Relaxed surfaces of Na7PO6 (P213)

Miller indices refer to the conventional cell with roughly a = 9.1 Å. A slab's termination, or an adsorbate's site, needn't be the most stable one. Unless it was free, the lattice is the bulk crystal's, which may come from another functional.

A (110) slab (56 Na, 48 O and 8 P atoms), relaxed in PBEsol with the first 42 atoms held:
112
Lattice="9.0848 0 0 0 12.8478 0 0 0 27.4732" pbc="T T F"
Na 0.023 12.832 11.682
O 4.794 3.212 11.774
Na 4.199 0.949 12.046
O 2.217 0 12.054
O 8.321 2.132 12.131
P 0.136 3.404 12.131
O 2.325 6.501 12.131
Na 4.519 6.872 12.147
O 4.29 9.279 12.131
Na 5.609 11.145 12.131
O 7.945 10.838 12.248
O 8.318 4.677 12.276
P 8.949 9.636 12.323
O 8.152 8.288 12.394
Na 2.883 10.968 12.977
O 1.139 3.33 13.333
Na 6.202 4.058 13.462
Na 2.577 8.246 13.488
Na 6.083 8.705 13.547
Na 3.476 3.212 13.639
O 0.767 9.782 13.596
Na 8.018 6.424 13.834
Na 1.54 0.931 13.926
O 5.309 12.702 13.877
Na 7.119 1.39 13.985
Na 1.66 5.577 14.011
O 5.682 6.306 14.141
Na 7.425 11.516 14.496
O 3.609 1.348 15.079
P 4.406 0 15.15
O 3.776 4.959 15.197
O 3.403 11.646 15.225
O 8.833 0.357 15.343
Na 9.062 2.764 15.327
O 6.868 3.135 15.343
P 4.679 6.231 15.343
O 3.779 7.504 15.343
Na 1.067 11.339 15.343
Na 8.742 8.687 15.427
O 6.759 9.636 15.419
O 0.252 6.424 15.699
Na 4.565 9.652 15.791
O 5.458 6.161 7.522
Na 1.905 7.061 7.535
Na 7.135 7.702 7.478
Na 7.266 1.182 7.673
O 5.614 12.583 7.75
Na 1.875 0.085 7.797
Na 7.405 5.047 7.917
Na 4.902 10.012 7.879
Na 4.695 3.327 8.354
O 9.026 6.609 8.41
O 3.771 7.827 8.524
O 3.343 5.315 8.643
O 6.875 9.494 8.635
O 3.753 1.247 8.713
P 4.462 6.427 8.67
O 3.495 11.595 8.705
O 6.895 3.115 8.794
P 4.548 12.744 8.855
O 0.14 0.194 9.116
Na 1.174 4.931 9.113
Na 7.423 11.553 9.117
Na 8.741 8.688 9.349
Na 8.692 2.227 9.614
O 5.195 6.376 10.049
Na 1.862 11.475 10.264
O 5.261 12.691 10.251
Na 2.204 1.534 10.418
Na 5.757 8.713 10.35
Na 6.174 1.906 10.591
Na 6.417 4.54 10.638
Na 2.759 8.348 10.698
O 0.968 3.491 10.805
Na 3.193 4.68 11.092
O 0.785 9.606 11.063
Na 0.282 6.588 11.29
Na 4.825 3.048 16.184
O 5.328 0.03 16.411
Na 7.736 4.956 16.381
O 5.511 6.145 16.668
Na 7.301 1.287 16.775
Na 1.875 5.095 16.835
Na 1.632 7.73 16.882
Na 1.214 0.923 17.123
Na 6.746 8.102 17.055
O 0.719 9.793 17.222
Na 6.404 11.008 17.209
O 0.653 3.26 17.424
Na 4.15 7.409 17.859
Na 4.199 0.948 18.124
Na 5.717 4.705 18.36
O 4.682 9.442 18.357
Na 2.881 10.931 18.356
P 0.005 9.739 18.618
O 2.353 6.521 18.68
O 2.332 0.142 18.838
P 9.005 3.209 18.803
O 7.886 4.32 18.83
O 8.295 8.389 18.76
O 8.037 10.888 18.768
O 8.314 1.808 18.949
O 4.484 3.027 19.063
Na 0.152 6.308 19.119
Na 2.863 4.588 19.556
Na 0.36 12.471 19.594
Na 6.417 9.55 19.676
O 1.071 9.901 19.723
Na 2.724 8.454 19.8
Na 6.447 2.574 19.938
Na 2.593 1.934 19.995
O 0.915 3.475 19.952

A (100) slab (56 Na, 48 O and 8 P atoms), relaxed in PBEsol with the first 58 atoms held:
112
Lattice="9.0848 0 0 0 9.0848 0 0 0 32.8811" pbc="T T F"
O 2.325 6.868 11.844
O 6.759 2.325 11.952
Na 4.565 2.599 12.204
Na 6.508 4.519 12.226
Na 3.002 4.886 12.51
Na 8.742 1.66 12.629
O 0.933 3.776 13.03
Na 8.018 8.018 13.103
O 8.318 5.682 13.236
O 3.779 0.764 13.406
O 5.682 8.152 13.403
Na 1.66 7.545 13.826
O 4.794 4.29 13.917
P 0.136 4.679 14.033
Na 6.485 2.577 14.146
Na 1.943 1.966 14.192
P 4.679 8.949 14.305
O 0.252 0.252 14.421
Na 6.202 6.083 14.512
O 8.321 3.779 14.933
O 1.139 5.475 14.936
O 3.776 7.945 15.102
Na 3.476 5.609 15.236
O 5.475 0.767 15.309
Na 4.199 2.883 15.71
Na 7.545 8.742 15.829
Na 1.966 0.023 16.112
Na 0.023 1.943 16.135
O 2.217 2.217 16.386
O 6.868 6.759 16.495
Na 9.062 6.485 16.746
Na 7.119 4.565 16.769
Na 1.54 4.199 17.052
Na 4.886 7.425 17.172
Na 5.609 1.067 17.645
O 3.609 5.309 17.572
O 5.309 3.403 17.779
O 7.945 0.933 17.945
O 0.764 8.321 17.948
Na 2.883 1.54 18.369
O 8.833 4.794 18.46
P 4.406 4.406 18.576
Na 7.142 6.508 18.689
Na 2.599 7.119 18.735
P 8.949 0.136 18.848
O 4.29 8.833 18.964
Na 7.425 3.002 19.055
O 3.403 3.609 19.479
O 5.306 5.306 19.475
O 0.767 1.139 19.645
Na 1.067 3.476 19.779
O 8.152 8.318 19.851
Na 0.343 6.202 20.252
Na 6.083 0.343 20.372
Na 4.519 7.142 20.677
Na 2.577 9.062 20.655
O 2.325 6.868 20.929
O 6.759 2.325 21.037
Na 8.421 8.265 7.115
O 6.682 7.074 7.469
Na 6.851 4.832 7.752
Na 4.627 6.93 8.033
Na 0.972 5.569 8.312
Na 6.068 0.052 8.361
O 5.002 3.432 8.61
O 3.215 5.287 8.648
O 8.093 0.838 8.827
O 0.73 8.069 8.889
Na 3.434 1.572 9.22
P 4.166 4.386 9.511
O 8.497 4.719 9.522
Na 7.171 6.571 9.629
Na 2.652 7.304 9.733
P 9.038 0.03 9.764
Na 7.176 2.878 9.833
O 4.412 8.738 9.809
O 5.134 5.305 10.325
O 0.938 1.004 10.482
Na 0.927 3.341 10.547
O 3.288 3.518 10.482
O 8.187 8.329 10.826
Na 0.336 6.123 11.238
Na 6.107 0.345 11.293
Na 2.607 0.002 11.622
Na 4.537 7.101 11.618
Na 4.547 2.559 21.263
Na 6.477 4.544 21.259
Na 8.749 1.581 21.643
Na 2.978 4.888 21.588
O 0.898 3.787 22.055
Na 8.158 7.883 22.334
O 8.147 5.546 22.399
O 5.797 8.06 22.399
O 3.951 0.762 22.556
Na 1.909 7.42 23.048
Na 6.432 2.762 23.148
O 4.673 4.195 23.072
P 0.047 4.573 23.117
Na 1.914 2.029 23.252
O 0.588 0.177 23.359
P 4.919 8.929 23.37
Na 5.651 6.114 23.661
O 8.355 3.526 23.992
O 0.992 5.38 24.054
O 5.87 0.744 24.233
O 4.082 7.975 24.271
Na 3.017 4.595 24.52
Na 8.113 1.026 24.57
Na 4.457 2.388 24.848
Na 2.233 0.289 25.129
O 2.403 2.532 25.412
Na 0.664 3.723 25.767

A (111) slab (56 Na, 48 O and 8 P atoms), relaxed in PBEsol with the first 46 atoms held:
112
Lattice="12.8478 0 0 6.4239 11.1265 0 0 0 25.1309" pbc="T T F"
O 12.848 7.418 10.634
O 0 0 10.739
O 3.212 1.766 10.759
O 9.713 1.899 10.759
O 6.347 7.462 10.759
O 15.914 5.343 11.056
O 9.518 5.8 11.056
O 13.111 11.11 11.056
Na 11.917 5.784 11.772
Na 14.728 7.428 11.772
Na 11.899 9.041 11.772
Na 7.84 1.914 11.91
Na 4.161 3.38 11.91
O 12.491 3.503 11.894
Na 7.27 5.833 11.91
O 16.416 9.066 11.894
O 9.636 9.684 11.894
Na 4.585 0.544 12.013
Na 1.854 0.553 12.039
Na 11.442 1.329 12.039
Na 10.084 3.699 12.013
Na 4.602 6.883 12.013
Na 5.976 9.244 12.039
O 6.424 3.709 12.476
Na 14.356 4.58 12.655
Na 9.636 7.53 12.655
Na 14.551 10.143 12.655
O 14.05 6.555 13.908
O 11.5 6.808 13.908
O 12.994 8.89 13.908
O 8.434 0.856 14.1
Na 12.763 2.683 14.085
O 2.949 3.394 14.1
O 7.889 6.876 14.1
Na 16.991 9.712 14.085
Na 8.789 9.858 14.085
O 4.292 1.231 14.221
O 9.636 3.102 14.221
O 5.344 6.794 14.221
O 10.984 0.94 14.338
O 1.747 1.144 14.338
Na 6.44 2.132 14.309
Na 5.05 4.483 14.309
Na 7.781 4.511 14.309
O 6.542 9.042 14.338
P 12.848 7.418 14.426
Na 14.323 2.761 7.628
Na 8.078 8.468 7.628
Na 16.142 11.024 7.628
O 12.928 1.478 8.678
O 7.664 10.318 8.678
O 17.952 10.457 8.678
O 14.832 4.522 8.882
O 9.348 7.148 8.882
O 14.364 10.584 8.882
Na 4.454 2.249 9.001
Na 8.673 2.733 9.001
O 10.654 4.934 8.96
Na 6.145 6.145 9.001
O 16.096 6.76 8.96
O 11.794 10.559 8.96
O 6.647 1.647 9.133
O 4.527 4.547 9.133
O 8.098 4.933 9.133
P 0 0 9.18
Na 12.869 5.623 9.264
Na 11.283 8.297 9.264
Na 14.391 8.333 9.264
P 6.654 0.127 9.495
P 3.207 5.301 9.495
P 9.411 5.699 9.495
Na 11.458 2.898 9.798
Na 17.457 8.474 9.798
Na 9.629 10.881 9.798
Na 6.424 3.709 10.249
Na 14.18 2.819 10.488
Na 8.199 8.563 10.488
Na 16.164 10.871 10.488
P 9.633 1.631 14.741
P 3.02 1.969 14.741
P 6.619 7.527 14.741
Na 11.094 4.793 15.029
Na 15.998 7.211 15.029
Na 11.452 10.249 15.029
Na 0 0 15.337
O 6.424 3.709 15.914
O 12.848 7.418 15.986
O 12.874 3.692 16.136
O 9.609 9.258 16.136
O 16.061 9.303 16.136
Na 15.003 4.505 16.153
Na 9.248 7.008 16.153
Na 14.293 10.74 16.153
O 9.478 1.623 16.285
O 3.09 2.107 16.285
O 6.703 7.397 16.285
Na 5.444 2.035 16.954
Na 8.363 3.697 16.954
O 10.08 5.095 17.012
Na 5.464 5.394 16.954
O 16.244 6.182 17.012
O 12.22 10.976 17.012
Na 3.514 0.038 17.195
Na 13.813 1.955 17.224
Na 11.058 3.024 17.195
Na 12.248 5.564 17.227
Na 14.753 7.825 17.227
Na 4.7 8.065 17.195
Na 11.542 8.864 17.227
Na 7.635 9.313 17.224
Na 17.096 10.985 17.224
O 0 0 17.506

A (210) slab (84 Na, 72 O and 12 P atoms), relaxed in PBEsol with the first 96 atoms held:
168
Lattice="9.0848 0 0 0 20.3142 0 0 0 29.8811" pbc="T T F"
Na 8.742 6.183 11.673
Na 7.425 9.161 11.685
Na 1.966 2.335 11.767
O 0.764 0.342 11.885
Na 1.54 11.488 11.86
O 2.325 17.34 11.918
O 6.759 7.086 11.966
O 5.475 3.387 12.073
Na 7.119 11.905 12.061
O 1.139 13.951 12.055
Na 4.519 17.687 12.05
Na 4.565 6.983 12.324
Na 3.476 13.743 12.309
Na 1.067 8.726 12.432
O 3.403 9.054 12.417
Na 6.202 14.602 12.409
Na 1.943 4.921 12.646
P 4.406 10.218 12.726
O 8.152 18.952 12.733
O 4.29 19.976 12.796
O 8.833 10.495 13.022
O 3.609 11.519 13.085
P 8.949 20.253 13.092
Na 6.485 5.236 13.172
O 7.945 1.103 13.401
Na 5.609 1.431 13.386
Na 1.66 15.869 13.409
Na 0.023 3.174 13.495
Na 8.018 16.728 13.509
O 0.933 6.77 13.745
Na 9.062 12.784 13.768
O 5.682 16.52 13.763
Na 2.577 18.566 13.757
O 2.217 3.071 13.852
O 5.306 9.816 13.934
O 6.868 13.131 13.901
Na 6.083 18.983 13.958
Na 2.883 0.996 14.133
Na 4.199 3.974 14.145
Na 6.508 7.822 14.051
O 3.776 14.907 14.339
O 0.767 19.989 14.345
Na 3.002 7.732 14.505
O 8.321 5.07 14.599
O 4.794 6.207 14.602
Na 7.142 11.057 14.657
Na 4.886 12.824 14.799
P 4.679 16.069 14.88
P 0.136 6.277 15.001
Na 0.343 9.522 15.083
Na 2.599 11.289 15.224
O 0.252 16.139 15.279
O 3.779 17.276 15.282
Na 7.545 14.613 15.376
O 5.309 2.356 15.536
O 8.318 7.438 15.542
Na 7.425 1.036 15.748
Na 8.742 18.371 15.736
Na 1.966 14.524 15.83
Na 1.54 3.363 15.923
O 0.764 12.53 15.947
O 2.325 9.214 15.981
O 6.759 19.274 16.029
Na 7.119 3.78 16.124
O 1.139 5.826 16.118
Na 4.519 9.562 16.113
O 5.475 15.575 16.136
Na 3.476 5.617 16.372
Na 4.565 19.172 16.387
Na 1.067 0.6 16.495
O 3.403 0.928 16.48
Na 6.202 6.476 16.472
Na 1.943 17.11 16.709
P 4.406 2.092 16.789
O 8.152 10.827 16.796
O 4.29 11.85 16.859
O 8.833 2.37 17.085
O 3.609 3.393 17.148
P 8.949 12.128 17.155
Na 6.485 17.424 17.235
Na 5.609 13.62 17.449
Na 1.66 7.744 17.472
O 7.945 13.292 17.464
Na 8.018 8.603 17.572
Na 0.023 15.362 17.557
Na 9.062 4.658 17.831
O 5.682 8.394 17.826
Na 2.577 10.44 17.82
O 0.933 18.959 17.808
O 2.217 15.26 17.915
O 5.306 1.69 17.997
O 6.868 5.006 17.963
Na 6.083 10.857 18.021
Na 6.508 20.01 18.114
Na 2.883 13.184 18.196
Na 4.199 16.163 18.208
Na 6.198 16.781 6.535
O 5.498 18.605 7.433
O 6.9 15.198 7.788
Na 2.027 18.579 7.948
Na 7.32 19.521 8.234
Na 8.791 16.426 8.344
Na 8.194 13.614 8.408
Na 4.733 14.971 8.372
O 3.74 17.057 8.371
P 4.648 18.303 8.694
O 0.107 18.5 8.83
O 3.757 19.543 9.014
Na 4.982 1.356 9.051
O 7.066 0.96 9.558
O 0.781 14.796 9.647
O 5.708 4.128 9.659
Na 0.005 0.238 9.801
Na 2.057 4.347 9.752
O 5.54 17.983 9.936
Na 6.482 15.92 9.969
Na 6.042 6.219 10.051
Na 5.055 12.291 10.136
O 3.65 2.806 10.319
Na 2.794 15.944 10.265
Na 7.584 2.931 10.444
O 8.364 13.02 10.604
O 4.725 14.354 10.569
P 4.7 3.85 10.798
P 0.088 14.318 10.949
Na 0.338 17.824 11.004
O 3.912 5.197 11.103
Na 2.801 19.553 11.138
Na 6.236 19.946 11.119
O 0.405 4.191 11.168
O 5.324 10.51 11.494
O 8.229 15.437 11.496
O 3.687 6.908 18.385
O 0.782 11.836 18.387
Na 7.344 2.793 18.744
O 4.947 18.154 18.713
Na 1.693 2.4 18.763
O 8.454 17.149 18.778
Na 4.88 4.522 18.878
P 4.63 8.027 18.932
P 0.158 18.496 19.083
O 0.183 7.991 19.312
O 3.821 9.326 19.277
Na 3.041 19.415 19.437
Na 7.336 6.402 19.616
O 8.192 19.539 19.562
Na 0.513 10.055 19.745
Na 1.499 16.127 19.83
O 0.998 4.363 19.945
Na 1.939 6.425 19.912
Na 4.547 1.793 20.08
Na 6.599 17.999 20.129
O 5.323 7.549 20.234
O 1.166 18.217 20.222
O 2.524 1.072 20.323
Na 0.44 0.676 20.83
O 8.299 2.802 20.868
O 4.649 3.845 21.051
P 0.106 4.043 21.187
O 8.283 5.289 21.51
Na 4.249 5.92 21.537
Na 0.19 7.374 21.509
Na 3.651 8.731 21.473
Na 2.778 2.825 21.647
Na 6.569 3.766 21.933
O 2.358 7.148 22.093
O 0.955 3.741 22.448
Na 1.656 5.564 23.346
